Relaxed structures: amorphous SiO2/HfO2 with an oxide layer of 50% Li and 50% Zr

Each slab has the added oxide between SiO2 below and HfO2 above. Learned potentials melted, quenched and relaxed it. DFT then relaxed only its middle, for up to 12 steps.

A slab (Hf24Li4O106Si24Zr4), relaxed in r2SCAN:
162
Lattice="10.5 0 0 0 10.5 0 0 0 28" pbc="T T F"
O 4.016 4.548 5.115
O 1.372 5.433 5.234
O 9.2 5.596 5.186
O 5.059 8.904 5.195
O 6.581 5.103 5.32
O 3.246 7.139 5.294
O 7.426 7.683 5.36
O 7.062 10.428 5.432
O 5.934 2.507 5.478
O 8.515 2.015 5.582
O 2.529 9.743 5.573
Si 2.9 5.617 5.702
O 0.161 3.307 5.754
Si 5.436 4.038 5.786
Si 7.759 6.128 5.769
O 0.315 0.647 5.884
Si 0.003 4.905 5.907
Si 3.629 8.592 5.866
Si 6.535 8.962 5.861
Si 7.073 1.446 6.012
Si 9.963 1.967 6.284
Si 1.467 10.311 6.657
O 2.956 5.472 7.327
O 5.168 4.098 7.401
O 7.894 6.068 7.38
O 0.84 8.974 7.376
O 10.377 5.223 7.506
O 3.792 8.636 7.502
O 6.391 8.9 7.5
O 7.075 1.338 7.63
O 2.117 0.875 7.731
O 9.82 1.981 7.904
O 5.305 6.587 7.861
Si 4.356 5.309 8.125
O 4.625 1.343 8.21
Si 5.158 8.145 8.243
O 9.022 9.951 8.196
Si 9.157 5.873 8.359
Si 8.548 1.001 8.463
Si 10.2 8.874 8.558
O 9.648 7.371 8.797
Si 3.201 0.972 8.886
O 8.533 4.898 9.512
Si 5.21 1.961 9.637
O 3.993 5.195 9.69
O 3.002 10.078 9.676
O 6.307 3.122 9.825
O 5.375 8.492 9.797
O 0.406 9.341 9.941
O 8.369 1.169 10.055
O 3.543 2.117 10.084
O 5.552 0.625 10.506
Si 7.342 4.311 10.487
Si 1.828 9.541 10.668
O 6.283 5.488 10.829
Si 5.776 9.57 10.951
Si 4.701 5.366 11.156
O 2.382 8.198 11.329
O 7.366 9.579 11.355
Si 8.096 0.55 11.568
O 1.75 0.242 11.737
Li 3.581 1.063 11.777
O 8.038 3.825 11.829
O 4.303 4.056 12.022
O 4.274 6.633 12.038
O 4.71 9.268 12.14
O 9.487 0.758 12.441
Si 3.595 8.059 12.433
O 7.11 1.429 12.506
O 10.483 3.153 13.063
Zr 0.961 1.273 13.227
O 2.88 2.131 13.167
Zr 8.365 2.681 13.425
Si 3.55 3.592 13.399
O 2.284 4.633 13.698
O 3.054 8.13 13.907
O 7.159 6.037 14.069
Si 0.802 4.078 14.192
O 10.434 5.362 14.538
O 0.79 10.28 14.486
O 4.624 3.692 14.582
Li 2.961 6.445 14.703
O 7.802 3.721 15.044
Li 2.494 9.443 15.107
O 8.415 1.226 15.173
O 1.06 2.849 15.218
Hf 8.759 6.221 15.213
O 8.758 8.182 15.246
Zr 5.905 5.163 15.284
Zr 9.591 10.1 15.515
O 4.564 6.547 15.778
O 7.224 6.074 16.72
Hf 7.826 2.422 16.795
O 10.425 0.913 16.853
O 2.949 9.27 16.94
O 6.065 1.265 16.95
O 6.11 3.822 17.03
O 2.816 1.38 17.082
O 9.64 3.481 17.235
O 2.88 3.879 17.188
O 9.755 6.417 17.2
Hf 1.126 2.604 17.317
O 6.287 8.772 17.295
O 9.706 9.107 17.32
Hf 4.258 7.83 17.355
Hf 4.477 2.47 17.523
O 2.435 6.8 17.739
Hf 8.111 7.834 17.677
Li 0.921 7.912 17.707
O 8.122 1.056 18.345
Hf 9.591 4.979 18.614
Hf 6.272 10.414 18.585
Hf 2.759 10.451 18.624
Hf 9.957 0.089 18.725
Hf 6.393 5.146 18.68
Hf 2.944 5.191 18.675
O 4.772 6.328 18.653
O 4.548 1.105 18.97
O 1.082 1.362 18.995
O 1.014 4.218 18.98
O 4.614 3.829 19.136
O 7.942 3.813 19.099
O 7.993 6.407 19.104
O 4.452 9.102 19.103
O 1.073 9.226 19.147
O 8.007 9.183 19.204
O 2.784 5.063 20.787
O 6.286 5.064 20.787
O 9.785 5.063 20.786
O 2.783 10.316 20.799
O 6.286 10.314 20.797
O 9.783 10.315 20.802
O 2.785 2.535 20.986
O 6.282 2.536 20.987
O 9.783 2.536 20.988
O 2.784 7.789 20.991
O 6.283 7.788 20.99
O 9.784 7.788 20.992
Hf 1.034 3.65 21.268
Hf 4.534 3.649 21.27
Hf 8.033 3.65 21.269
Hf 1.034 8.903 21.283
Hf 4.535 8.901 21.281
Hf 8.034 8.902 21.282
Hf 2.784 1.066 22.381
Hf 6.283 1.064 22.38
Hf 9.782 1.068 22.382
Hf 2.784 6.311 22.373
Hf 6.283 6.311 22.373
Hf 9.783 6.31 22.373
O 1.033 5.015 22.743
O 4.535 5.015 22.744
O 8.036 5.016 22.743
O 1.034 2.211 22.798
O 4.532 2.209 22.801
O 8.031 2.211 22.799
O 1.034 7.455 22.802
O 4.532 7.455 22.803
O 8.031 7.456 22.802
O 1.035 10.269 22.758
O 4.538 10.267 22.755
O 8.032 10.269 22.758

A slab (Hf24Li4O106Si24Zr4), relaxed in r2SCAN:
162
Lattice="10.5 0 0 0 10.5 0 0 0 28" pbc="T T F"
O 6.726 3.791 5.204
O 4.233 2.712 5.274
O 1.91 1.123 5.664
O 9.252 4.657 5.7
Si 5.255 3.833 5.889
O 4.84 5.424 5.868
O 0.233 6.815 6.017
O 0.331 9.541 6.039
Si 3.357 1.663 6.19
Si 7.985 3.82 6.232
O 4.16 0.255 6.418
O 8.543 8.26 6.493
O 8.288 2.269 6.551
Si 10.364 5.351 6.656
Si 10.164 8.204 6.652
Si 1.011 0.326 6.765
O 1.026 4.237 6.799
O 6.202 9.382 6.892
O 4.175 7.852 7.024
Si 4.406 6.244 7.234
Si 4.647 9.438 7.271
O 10.489 1.35 7.47
O 2.946 2.609 7.471
O 5.408 3.419 7.486
Si 7.622 9.087 7.546
O 7.623 4.59 7.622
O 3.037 5.492 7.624
Si 8.918 1.454 7.789
Si 2.288 4.052 7.8
O 8.337 10.475 7.882
O 1.908 10.267 7.989
O 9.9 5.67 8.188
O 10.433 8.205 8.267
O 5.475 5.844 8.442
Si 6.268 4.406 8.475
O 4.267 9.809 8.812
O 7.386 8.302 8.931
O 8.599 2.178 9.186
Si 10.288 6.881 9.194
Si 2.784 10.299 9.348
O 1.994 3.855 9.375
O 6.638 3.755 9.921
O 2.771 1.286 10.013
O 1.151 6.832 10.066
O 9.143 7.118 10.32
Si 7.721 7.88 10.428
Si 2.23 2.742 10.523
Si 7.865 2.806 10.463
O 2.143 9.319 10.476
O 7.586 9.35 11.075
O 0.776 2.526 11.208
Si 1.706 7.873 11.202
O 7.372 1.514 11.307
O 6.754 6.89 11.268
O 8.899 3.608 11.41
O 3.281 3.346 11.611
O 3.105 7.189 11.715
Si 7.814 0.118 11.988
Si 10.319 3.408 12.197
Li 0.753 10.281 12.209
O 0.719 8.306 12.4
O 9.318 0.032 12.568
O 0.421 4.84 12.65
O 4.924 1.627 12.749
Si 6.78 6.75 12.902
Si 3.689 2.681 13.038
Si 3.669 7.324 13.222
O 6.924 0.04 13.367
O 5.224 6.959 13.389
O 7.904 7.815 13.428
O 2.463 1.726 13.501
O 7.163 5.296 13.48
Li 3.565 0.135 13.585
O 10.187 2.547 13.565
O 3.467 8.832 13.779
Si 5.918 1.177 13.971
Li 8.693 1.553 14.023
Zr 9.386 8.998 14.086
O 4.211 3.648 14.217
O 2.558 6.593 14.244
O 1.147 10.153 14.278
O 6.918 2.36 14.475
Zr 0.739 5.349 14.541
Hf 0.978 1.695 14.94
O 4.912 0.51 15.023
O 0.094 7.411 14.971
Hf 1.877 8.539 15.044
O 9.617 0.546 15.225
Zr 7.184 4.25 15.151
O 1.726 3.802 15.267
O 9.319 4.626 15.261
O 8.679 8.83 15.934
O 5.67 5.049 16.144
Zr 3.855 3.917 16.217
O 2.529 1.464 16.392
O 3.156 8.899 16.651
O 0.67 9.106 16.842
O 0.07 2.165 16.933
O 0.611 5.713 16.86
O 3.309 5.823 16.853
O 5.605 9.135 16.925
Hf 4.319 0.359 16.97
O 5.042 2.291 16.979
O 7.828 3.309 17.123
Hf 9.721 7.397 17.122
Hf 9.537 0.032 17.152
Hf 9.627 4.168 17.241
Hf 4.521 7.383 17.332
O 8.569 5.875 17.657
O 7.825 0.65 17.882
O 2.774 3.711 18.076
Hf 1.657 2.018 18.293
O 8.793 8.782 18.306
Hf 6.526 2.345 18.359
Hf 1.917 5.608 18.424
Hf 1.868 9.106 18.489
Hf 6.9 9.316 18.465
O 2.928 0.341 18.561
Li 6.891 5.586 18.686
O 0.359 0.33 18.829
O 5.548 0.443 18.837
O 0.524 7.369 18.834
O 3.112 7.438 18.752
O 5.868 7.421 18.798
O 0.377 3.973 18.884
O 5.744 3.99 18.983
O 1.624 2.179 20.544
O 6.874 2.181 20.544
O 1.622 5.669 20.546
O 6.873 5.671 20.546
O 1.62 9.17 20.542
O 6.87 9.175 20.54
O 4.347 2.171 20.744
O 9.595 2.173 20.738
O 4.344 5.669 20.745
O 9.594 5.672 20.742
O 4.342 9.167 20.738
O 9.593 9.173 20.732
Hf 0.208 0.423 21.024
Hf 5.456 0.419 21.026
Hf 0.211 3.922 21.028
Hf 5.461 3.921 21.032
Hf 0.207 7.422 21.025
Hf 5.456 7.419 21.028
Hf 2.872 2.169 22.131
Hf 8.122 2.171 22.128
Hf 2.87 5.666 22.133
Hf 8.122 5.672 22.131
Hf 2.869 9.165 22.129
Hf 8.121 9.171 22.124
O 1.574 0.423 22.498
O 6.825 0.425 22.497
O 9.266 0.419 22.549
O 1.577 3.921 22.506
O 6.828 3.924 22.507
O 1.573 7.418 22.501
O 6.826 7.426 22.499
O 4.014 0.414 22.551
O 4.02 3.917 22.558
O 9.27 3.92 22.552
O 4.015 7.419 22.556
O 9.266 7.425 22.55

A slab (Hf24Li4O106Si24Zr4), relaxed in r2SCAN:
162
Lattice="10.5 0 0 0 10.5 0 0 0 29" pbc="T T F"
O 2.177 1.953 5.355
O 4.917 3.121 5.617
O 10.025 1.533 5.773
O 7.594 2.522 5.869
O 1.139 9.95 5.875
O 7.888 10.375 6.002
Si 1.027 1.058 6.133
Si 3.613 2.255 6.128
O 4.228 0.771 6.301
Si 8.544 1.323 6.417
O 7.317 7.693 6.399
Si 6.32 3.353 6.454
O 6.665 4.953 6.461
O 0.892 7.412 6.613
O 9.104 5.886 6.734
O 3.289 8.769 6.753
Si 1.653 8.799 6.922
O 0.946 4.78 6.955
Si 7.544 6.204 7.041
Si 7.343 9.203 7.002
Si 0.102 6.146 7.263
Si 4.272 9.977 7.271
O 3.107 3.1 7.428
O 5.803 9.532 7.393
O 1.308 1.248 7.738
O 6.145 2.661 7.932
Si 2.081 4.221 7.963
O 8.712 1.345 8.062
O 3.034 5.487 8.318
O 8.376 9.32 8.282
O 1.35 9.315 8.463
O 7.179 6.339 8.62
O 3.615 0.023 8.656
Si 2.012 0.276 8.85
O 10.498 6.438 8.843
O 5.299 4.644 9.096
Si 8.544 0.18 9.186
Si 5.863 3.174 9.443
O 1.61 3.732 9.479
Si 4.1 5.59 9.489
O 4.78 7.067 9.605
Si 6.401 6.898 9.914
O 9.842 0.16 10.085
O 7.276 0.329 10.144
O 4.765 2.398 10.313
O 7.238 3.425 10.274
O 1.76 0.687 10.379
Si 10.239 6.269 10.43
O 6.914 8.311 10.389
O 9.012 5.274 10.669
Si 1.997 4.384 10.944
O 3.468 5.082 10.888
Li 3.984 8.573 10.911
Si 0.362 0.6 11.231
O 0.978 5.59 11.193
O 6.563 5.841 11.156
O 10.068 7.705 11.165
Si 6.698 9.707 11.185
Si 7.678 4.617 11.273
O 5.121 10.072 11.302
Hf 4.738 1.385 12.029
O 10.48 1.988 11.951
O 2.032 8.11 12.173
O 2.04 3.439 12.263
O 4.495 7.546 12.37
Si 0.435 8.34 12.396
O 0.26 9.964 12.379
O 6.641 1.617 12.459
O 7.4 9.545 12.625
Li 5.402 6.039 12.691
O 3.05 0.685 12.759
O 7.723 4.264 12.825
Si 0.779 2.81 13.131
Si 3.229 7.685 13.266
O 10.381 3.948 13.819
O 10.425 7.811 13.839
Li 8.35 8.284 13.91
Zr 7.105 0.564 14.038
O 2.511 6.551 14.233
O 4.989 1.386 14.341
O 1.224 1.752 14.293
O 3.194 8.873 14.449
O 8.644 1.906 14.507
O 5.152 6.003 14.498
Hf 8.536 3.943 14.613
Hf 2.898 0.431 14.669
O 8.609 9.821 14.922
Li 3.632 5.191 15.108
O 7.691 5.837 15.182
O 6.663 8.234 15.232
Zr 10.059 0.609 15.405
Si 6.251 6.677 15.376
Zr 1.421 7.867 15.351
O 1.177 9.89 15.412
O 6.736 0.603 16.169
O 7.018 3.563 16.185
Hf 5.462 2.231 16.322
O 4.2 3.797 16.32
O 3.741 0.846 16.521
O 9.482 4.324 16.646
O 0.482 1.702 16.848
Hf 7.408 9.34 16.811
O 6.01 6.476 17.037
Hf 7.826 5.334 17.245
O 8.852 7.101 17.159
O 1.796 7.524 17.207
O 9.304 10.17 17.26
O 1.844 4.7 17.428
O 5.417 9.267 17.628
Hf 0.365 3.462 17.858
Hf 3.498 4.017 18.13
Zr 3.983 0.075 18.383
O 5.168 2.137 18.378
O 2.043 10.064 18.386
Hf 0.184 0.423 18.505
O 9.42 2.117 18.727
O 2.159 2.438 18.656
Hf 5.522 7.553 18.871
O 7.384 8.61 18.856
O 4.118 5.804 19.113
Hf 9.139 7.59 19.064
Hf 1.849 8.011 19.111
O 7.505 5.991 19.188
O 0.335 6.32 19.32
O 3.824 8.549 19.359
O 0.045 8.99 19.354
O 7.318 3.606 20.099
O 0.347 3.676 20.053
O 3.854 3.533 20.243
O 3.894 0.938 20.349
O 0.438 1.084 20.451
O 7.329 1.143 20.462
Hf 5.674 2.483 20.555
Hf 8.976 2.559 20.627
Hf 2.067 2.599 20.693
O 2.092 6.991 21.009
O 5.594 6.99 21.003
O 9.107 6.986 21.008
Hf 0.364 5.453 21.207
Hf 3.864 5.456 21.206
Hf 7.369 5.454 21.205
O 2.113 4.467 21.704
O 5.614 4.47 21.703
O 9.113 4.463 21.713
O 2.097 9.561 21.685
O 5.603 9.562 21.674
O 9.097 9.557 21.688
Hf 0.343 0.159 22.233
Hf 3.844 0.162 22.223
Hf 7.346 0.161 22.234
O 2.103 1.497 22.388
O 5.601 1.497 22.39
O 9.104 1.493 22.406
Hf 2.1 7.893 22.814
Hf 5.601 7.898 22.809
Hf 9.103 7.889 22.816
O 3.853 6.643 22.946
O 7.354 6.644 22.944
O 0.354 6.639 22.953
O 0.349 9.079 23.534
O 3.856 9.084 23.526
O 7.343 9.082 23.534

A slab (Hf24Li4O106Si24Zr4), relaxed in r2SCAN:
162
Lattice="10.5 0 0 0 10.5 0 0 0 28" pbc="T T F"
O 7.251 0.693 5.081
O 0.292 7.362 5.111
O 4.544 0.043 5.164
O 1.915 9.595 5.236
O 9.718 9.804 5.196
O 3.735 7.748 5.306
O 0.119 4.393 5.529
O 5.562 2.706 5.554
Si 5.759 1.071 5.718
Si 0.486 8.895 5.681
Si 3.477 9.357 5.686
Si 8.717 0.44 5.812
O 9.642 1.796 5.811
O 4.323 5.068 5.811
Si 0.344 5.976 6.008
Si 3.5 6.407 6.268
Si 5.507 4.121 6.426
Si 10.071 3.192 6.523
O 1.92 6.02 6.485
O 6.832 5.11 6.558
O 9.479 6.137 6.937
O 5.866 0.78 7.314
O 8.721 3.647 7.288
O 0.529 8.757 7.315
O 3.595 9.379 7.315
O 8.28 10.356 7.284
Si 8.234 5.179 7.425
O 0.654 3.058 7.739
O 4.152 6.838 7.695
O 6.113 8.684 7.7
O 5.189 3.599 7.934
Si 6.819 10.139 7.967
Si 4.563 8.34 8.119
O 0.574 0.648 8.311
O 2.971 1.955 8.27
Si 1.398 2.011 8.696
Si 0.458 9.596 8.687
Si 4.037 3.042 8.839
O 7.687 5.397 8.943
O 3.213 4.41 9.153
O 7.018 0.075 9.504
O 1.707 9.108 9.587
O 9.602 9.144 9.561
O 4.319 8.631 9.673
O 4.87 2.438 10.069
O 1.414 2.426 10.296
O 5.25 5.76 10.312
Si 6.923 5.905 10.292
Si 3.628 5.395 10.379
O 2.725 6.727 10.363
O 7.508 7.433 10.368
Si 2.876 8.343 10.385
Si 8.749 8.421 10.791
Si 7.421 0.458 11.02
O 8.622 1.488 11.358
Si 4.953 2.115 11.642
Si 2.228 3.004 11.644
O 3.004 4.449 11.593
O 7.375 5.045 11.6
O 7.939 9.561 11.685
O 5.991 0.847 11.768
O 9.758 7.716 11.811
O 2.941 8.902 11.859
O 3.379 1.902 12.046
O 5.515 3.368 12.454
Zr 10.14 1.566 12.753
O 1.057 3.071 12.762
Si 6.554 4.526 12.925
O 0.823 0.077 12.959
Li 6.082 10.204 13.485
O 5.752 5.761 13.575
Hf 2.556 9.535 13.624
Zr 10.04 7.678 13.795
O 4.106 0.128 14.01
O 7.516 3.793 14.002
O 1.03 6.365 14.057
Li 1.358 4.511 14.186
O 9.171 1.849 14.425
O 3.5 7.774 14.355
O 6.577 1.303 14.517
O 8.865 6.351 14.56
Si 7.696 2.412 14.862
O 1.141 8.755 14.915
Zr 5.335 7.049 15.042
O 6.271 8.784 15.006
O 9.11 8.957 15.235
Zr 4.81 0.961 15.676
O 2.728 4.889 15.681
Hf 2.131 6.876 15.664
O 3.982 2.661 16.181
O 1.117 0.763 16.438
O 6.756 6.046 16.354
O 7.572 2.794 16.458
Hf 8.879 6.245 16.517
Hf 7.426 9.235 16.62
Hf 0.097 9.573 16.605
O 0.283 5.44 16.655
O 4.043 6.977 16.658
Si 3.292 3.944 16.867
O 3.855 10.286 16.9
O 6.312 0.459 17.06
O 8.85 0.087 17.242
O 1.237 7.86 17.244
O 8.723 7.92 17.575
O 2.029 3.428 17.836
Hf 6.644 4.527 17.819
O 4.513 4.615 17.763
O 8.671 4.721 17.884
O 6.004 8.479 18.065
Hf 7.887 1.595 18.221
Hf 1.427 1.314 18.271
Hf 0.17 4.478 18.375
O 10.114 2.334 18.645
Hf 4.632 6.861 18.554
O 0.649 9.922 18.623
Hf 4.857 10.126 18.624
O 6.563 2.932 18.918
O 3.485 8.581 19.023
O 6.386 5.938 19.222
Hf 1.583 8 19.21
O 3.213 0.904 19.274
O 0.014 6.212 19.322
O 2.883 6.217 19.312
O 6.695 0.407 19.391
Li 8.138 8.112 19.452
Li 4.813 3.049 19.624
O 1.391 4.441 20.947
O 4.89 4.439 20.945
O 8.388 4.442 20.948
O 1.392 9.692 20.944
O 4.889 9.688 20.945
O 8.388 9.691 20.942
O 1.391 1.718 21.139
O 4.889 1.715 21.14
O 8.389 1.717 21.139
O 1.389 6.966 21.138
O 4.889 6.964 21.139
O 8.389 6.966 21.139
Hf 3.139 0.601 21.431
Hf 6.639 0.601 21.43
Hf 10.139 0.604 21.426
Hf 3.138 5.85 21.428
Hf 6.638 5.85 21.43
Hf 10.138 5.852 21.431
Hf 1.391 3.187 22.53
Hf 4.89 3.185 22.528
Hf 8.39 3.186 22.53
Hf 1.39 8.437 22.526
Hf 4.89 8.434 22.529
Hf 8.39 8.437 22.526
O 3.14 4.478 22.901
O 6.637 4.477 22.902
O 10.139 4.48 22.903
O 3.139 9.727 22.902
O 6.64 9.728 22.901
O 10.139 9.73 22.896
O 3.14 2.037 22.957
O 6.64 2.037 22.956
O 10.139 2.038 22.954
O 3.139 7.286 22.953
O 6.64 7.287 22.955
O 10.139 7.289 22.954

A slab (Hf24Li4O106Si24Zr4), relaxed in r2SCAN:
162
Lattice="10.5 0 0 0 10.5 0 0 0 28" pbc="T T F"
O 6.674 5.241 5.075
O 9.338 4.465 5.216
O 5.724 2.921 5.319
O 8.583 6.984 5.305
O 5.652 0.36 5.449
O 3.814 4.537 5.53
O 0.122 8.522 5.547
O 7.84 9.416 5.543
O 0.932 2.723 5.592
Si 8.158 5.497 5.705
O 5.369 8.294 5.695
O 1.144 0.239 5.79
Si 5.435 4.437 5.774
O 3.397 1.702 5.882
O 3.029 6.829 5.911
Si 9.041 8.372 5.961
Si 5.002 1.686 6.065
Si 6.322 9.556 6.109
Si 0.051 3.935 6.17
Si 1.845 1.586 6.292
O 1.177 5.092 6.392
O 2.973 9.179 6.436
Si 1.333 9.261 6.393
Si 2.759 5.348 6.493
Si 4.019 7.942 6.527
O 5.596 4.886 7.336
O 8.157 5.403 7.332
O 5.412 1.902 7.61
O 9.838 3.473 7.564
O 8.956 8.503 7.583
O 6.14 9.698 7.727
O 1.737 1.59 7.912
O 4.577 7.365 7.964
O 0.969 8.95 7.95
O 3.217 5.222 8.076
Si 8.679 4.283 8.383
Si 4.744 5.787 8.389
O 9.903 0.354 8.645
Si 9.995 9.21 8.595
O 7.448 3.324 8.841
Si 6.167 2.34 8.975
Si 0.802 1.082 9.129
Si 6.174 9.925 9.335
O 6.657 0.937 9.596
O 9.24 4.978 9.761
O 4.976 5.646 9.921
O 0.612 2.376 10.024
O 5.053 2.964 9.956
O 1.512 0.02 10.147
O 1.374 4.87 10.056
O 10.078 8.697 10.104
O 4.75 9.429 10.063
Li 1.914 6.834 10.466
O 7.028 9.069 10.459
Si 1.457 3.435 10.881
Si 10.42 5.176 10.879
Si 0.538 9.559 11.147
Li 3.193 9.863 11.164
O 2.902 2.97 11.422
Si 5.666 8.729 11.36
Si 4.556 3.092 11.495
Si 4.656 5.968 11.507
O 0.139 6.534 11.642
O 5.733 7.157 11.651
O 1.713 8.658 11.755
O 0.255 3.903 11.92
O 3.154 6.4 11.877
O 10.147 10.48 12.081
O 4.97 4.512 12.157
O 5.238 1.909 12.332
O 4.969 9.453 12.605
Zr 1.517 7.046 13.233
O 7.479 0.679 13.432
Si 6.168 1.58 13.648
Zr 9.522 0.818 13.812
O 0.049 8.139 14.15
O 5.39 7.245 14.24
O 1.052 0.886 14.404
O 6.615 2.939 14.361
O 9.593 2.779 14.501
O 0.794 5.623 14.461
O 2.563 8.313 14.513
O 5.107 0.733 14.615
O 7.989 5.798 14.563
Zr 4.476 8.937 14.601
Hf 8.046 3.976 15.288
Hf 9.747 6.703 15.346
O 3.105 2.518 15.354
Zr 1.083 2.935 15.396
O 9.554 10.195 15.421
Hf 1.075 9.654 15.535
Si 4.018 1.27 15.776
Hf 6.304 6.626 15.861
O 3.147 10.383 15.873
Li 7.87 9.93 16.161
O 8.099 7.792 16.322
O 5.429 8.568 16.397
O 9.502 4.898 16.547
O 4.488 5.962 16.51
O 6.725 4.61 16.614
O 0.351 1.93 16.8
O 0.235 7.738 16.776
O 1.491 4.234 17.017
O 4.928 1.385 17.093
O 8.03 0.905 17.524
O 1.047 10.085 17.595
Hf 3.039 5.39 17.674
Li 2.955 10.206 17.79
O 2.885 8.151 17.852
Hf 9.884 0.964 18.197
O 6.566 6.705 18.201
Hf 10.447 4.692 18.342
Hf 8.16 7.967 18.331
O 4.024 3.81 18.36
Hf 4.919 8.164 18.371
Hf 6.192 0.92 18.533
Hf 5.838 4.567 18.476
Hf 1.032 8.13 18.546
O 6.764 9.363 18.568
O 1.421 6.113 18.743
O 6.609 2.833 18.897
O 9.695 2.885 18.977
O 9.344 6.39 18.976
O 9.513 9.488 18.964
O 4.346 10 19.026
O 4.268 6.289 19.082
O 0.251 1.077 20.618
O 5.5 1.069 20.613
O 0.245 4.586 20.615
O 5.494 4.572 20.609
O 0.253 8.091 20.625
O 5.501 8.067 20.616
O 2.97 1.075 20.81
O 8.22 1.076 20.814
O 2.964 4.575 20.801
O 8.217 4.581 20.808
O 2.971 8.078 20.813
O 8.223 8.08 20.82
Hf 4.081 2.826 21.09
Hf 9.33 2.831 21.095
Hf 4.085 6.324 21.092
Hf 9.335 6.33 21.104
Hf 4.086 9.826 21.097
Hf 9.339 9.83 21.109
Hf 1.497 1.079 22.203
Hf 6.746 1.074 22.201
Hf 1.497 4.579 22.198
Hf 6.742 4.574 22.197
Hf 1.502 8.08 22.208
Hf 6.748 8.073 22.205
O 0.196 2.838 22.569
O 2.64 2.83 22.62
O 5.445 2.825 22.567
O 7.887 2.827 22.62
O 0.204 6.334 22.578
O 2.646 6.325 22.619
O 5.449 6.318 22.57
O 7.892 6.323 22.629
O 0.202 9.838 22.589
O 2.646 9.831 22.625
O 5.451 9.822 22.575
O 7.892 9.827 22.631

A slab (Hf24Li4O106Si24Zr4), relaxed in r2SCAN:
162
Lattice="10.5 0 0 0 10.5 0 0 0 28" pbc="T T F"
O 9.456 5.36 5.173
O 6.75 5.894 5.194
O 4.896 7.964 5.169
O 4.37 0.25 5.469
O 0.571 7.324 5.469
O 1.628 4.806 5.555
O 4.18 5.397 5.627
O 2.514 9.02 5.57
Si 5.356 6.507 5.788
O 6.089 2.103 5.936
O 3.513 2.834 5.914
Si 0.357 5.767 5.908
Si 4.083 9.208 5.893
O 0.042 10.028 5.923
Si 8.049 5.33 6
Si 1.043 8.726 6.13
Si 3.06 4.377 6.228
Si 4.574 1.642 6.287
O 7.927 3.803 6.508
O 8.487 1.21 6.705
Si 7.349 2.369 6.916
Si 9.803 0.37 7.127
O 8.207 6.273 7.32
O 5.62 6.753 7.37
O 0.142 5.611 7.529
O 4.476 9.098 7.474
O 1.114 8.47 7.722
O 0.369 1.413 7.832
O 4.504 1.344 7.892
O 2.906 4.525 7.851
Si 4.758 7.742 8.308
O 9.441 9.755 8.256
Si 9.351 6.058 8.434
O 6.78 2.412 8.452
O 3.315 7.041 8.474
Si 0.017 8.71 8.88
Si 5.497 1.689 9.148
Si 3.041 5.557 9.077
O 9.539 7.468 9.141
Si 0.701 1.811 9.347
Li 2.472 9.427 9.271
O 1.038 3.359 9.399
O 2.004 0.916 9.743
O 9.536 5.027 9.712
O 5.315 8.257 9.73
O 5.916 0.32 9.945
O 4.431 5.218 9.86
O 1.714 5.684 9.965
O 4.817 2.662 10.231
O 0.818 8.995 10.205
O 9.994 1.504 10.349
Si 0.529 4.598 10.314
Si 5.171 9.577 10.685
O 3.603 10.002 10.889
Si 4.794 4.103 10.994
Si 2.413 0.604 11.314
O 6.24 4.346 11.702
O 9.249 9.472 11.813
O 0.642 4.19 11.864
Si 0.334 8.924 11.952
Zr 9.337 1.007 12.117
O 2.653 1.949 12.093
O 3.722 4.359 12.139
O 0.739 7.341 12.084
O 5.72 9.126 12.146
O 1.216 10.356 12.099
O 7.941 2.42 12.218
Si 7.021 3.544 12.885
Li 7.776 8.683 12.937
Li 3.807 6.236 12.987
Hf 2.104 3.606 13.14
O 3.409 8.168 13.328
Si 4.638 9.164 13.483
O 4.451 0.323 13.564
O 10.269 1.733 13.633
O 0.258 8.942 13.747
O 6.044 2.671 13.885
O 7.673 4.707 13.877
O 2.454 5.467 13.995
Zr 1.157 6.915 14.005
Si 4.88 1.644 14.429
O 10.143 5.628 14.356
O 8.351 7.481 14.352
O 3.633 2.664 14.605
O 8.152 10.193 14.583
Si 8.592 5.908 14.654
O 5.571 8.723 14.726
O 1.242 3.298 15.044
Hf 9.665 9.027 15.326
Hf 10.194 2.098 15.537
Li 7.09 3.953 15.691
O 5.485 0.977 15.82
Zr 6.735 9.759 15.931
O 0.659 7.759 16.005
O 0.075 0.225 16.194
O 8.469 2.769 16.233
O 8.122 5.644 16.222
Hf 2.68 2.925 16.44
O 2.84 0.952 16.57
O 8.161 8.595 16.986
O 4.434 6.246 17.079
O 4.628 2.98 17.176
O 7.734 0.524 17.365
O 0.844 2.45 17.418
O 0.846 5.52 17.385
O 5.324 9.522 17.673
Hf 1.34 0.284 17.936
Hf 4.596 0.966 17.858
O 2.535 9.009 17.867
Hf 0.989 7.445 17.952
Hf 7.949 2.455 18.147
O 6.698 4.163 18.113
Hf 8.023 5.752 18.201
Hf 4.311 7.857 18.216
O 2.771 4.01 18.334
Zr 4.682 4.728 18.335
O 10.482 9.243 18.348
O 9.232 4.045 18.587
Hf 8.612 9.803 18.593
Hf 0.765 4.149 18.662
O 9.57 1.201 18.917
O 6.179 1.637 18.941
O 6.188 6.724 18.888
O 9.643 6.816 18.9
O 2.858 1.235 18.959
O 2.735 6.766 18.969
O 0.971 0.061 20.513
O 4.481 0.061 20.515
O 7.972 0.06 20.518
O 0.971 5.312 20.514
O 4.478 5.312 20.516
O 7.972 5.309 20.517
O 0.97 2.585 20.706
O 4.473 2.587 20.708
O 7.97 2.584 20.714
O 0.973 7.836 20.706
O 4.475 7.836 20.709
O 7.973 7.835 20.711
Hf 2.723 1.472 20.997
Hf 6.222 1.469 21.003
Hf 9.72 1.47 21
Hf 2.724 6.722 20.997
Hf 6.224 6.72 21.001
Hf 9.722 6.721 20.999
Hf 0.972 4.056 22.095
Hf 4.473 4.056 22.098
Hf 7.972 4.055 22.101
Hf 0.974 9.306 22.096
Hf 4.476 9.306 22.098
Hf 7.975 9.305 22.1
O 2.724 0.098 22.466
O 6.223 0.096 22.476
O 9.723 0.098 22.473
O 2.721 2.908 22.521
O 6.22 2.905 22.528
O 9.723 2.908 22.525
O 2.721 5.348 22.467
O 6.222 5.346 22.474
O 9.721 5.348 22.472
O 2.724 8.158 22.523
O 6.224 8.155 22.527
O 9.726 8.157 22.523
